Relaxed structures from a DFT study of rutile TiO2 with 1 Zr for Ti in 8 formula units; (001) film at 0% biaxial strain

They can include metastable forms, forms that only their symmetry keeps from distorting, and reference structures, such as a clean host or a free molecule. Many lattices were held, and may come from another functional. Learned potentials proposed many of the starting structures, and made any amorphous part.

A crystal, started in the rutile structure (Ti7ZrO16), relaxed in PBEsol while clamped as a (001) film:
{"group": "C2/m", "cell": {"a": 13.626, "b": 6.509, "c": 6.599, "beta": 118.95}, "sites": [["O", "4i", 0.0002, 0.5, 0.6875], ["O", "4i", 0.0004, 0, 0.8069], ["O", "4i", 0.2486, 0.5, 0.9431], ["O", "4i", 0.2489, 0.5, 0.5555], ["O", "8j", 0.1227, 0.1951, 0.6217], ["O", "8j", 0.1351, 0.2994, 0.1357], ["Ti", "2c", 0, 0, 0.5], ["Ti", "4i", 0.126, 0.5, 0.6383], ["Ti", "4i", 0.126, 0, 0.1072], ["Ti", "4i", 0.2455, 0, 0.7204], ["Zr", "2b", 0, 0.5, 0]]}

A crystal, started in the rutile structure (Ti7ZrO16), relaxed in r2SCAN+rVV10 while clamped as a (001) film:
{"group": "C2/m", "cell": {"a": 13.657, "b": 6.503, "c": 6.579, "beta": 118.79}, "sites": [["O", "4i", 0.0003, 0.5, 0.3134], ["O", "4i", 0.0006, 0, 0.1942], ["O", "4i", 0.2487, 0.5, 0.5535], ["O", "4i", 0.2488, 0.5, 0.9428], ["O", "8j", 0.1228, 0.1951, 0.6237], ["O", "8j", 0.135, 0.2991, 0.1344], ["Ti", "2c", 0, 0, 0.5], ["Ti", "4i", 0.126, 0.5, 0.6156], ["Ti", "4i", 0.1263, 0, 0.1433], ["Ti", "4i", 0.2455, 0, 0.767], ["Zr", "2b", 0, 0.5, 0]]}

A crystal, started in the rutile structure (Ti7ZrO16), relaxed in LDA while clamped as a (001) film:
{"group": "C2/m", "cell": {"a": 13.516, "b": 6.461, "c": 6.519, "beta": 118.83}, "sites": [["O", "4i", 0.0002, 0, 0.1941], ["O", "4i", 0.0002, 0.5, 0.3132], ["O", "4i", 0.2489, 0.5, 0.9452], ["O", "4i", 0.2491, 0.5, 0.5551], ["O", "8j", 0.1226, 0.1956, 0.6224], ["O", "8j", 0.1353, 0.2989, 0.1355], ["Ti", "2c", 0, 0, 0.5], ["Ti", "4i", 0.126, 0, 0.1117], ["Ti", "4i", 0.1264, 0.5, 0.6351], ["Ti", "4i", 0.2453, 0, 0.7276], ["Zr", "2b", 0, 0.5, 0]]}
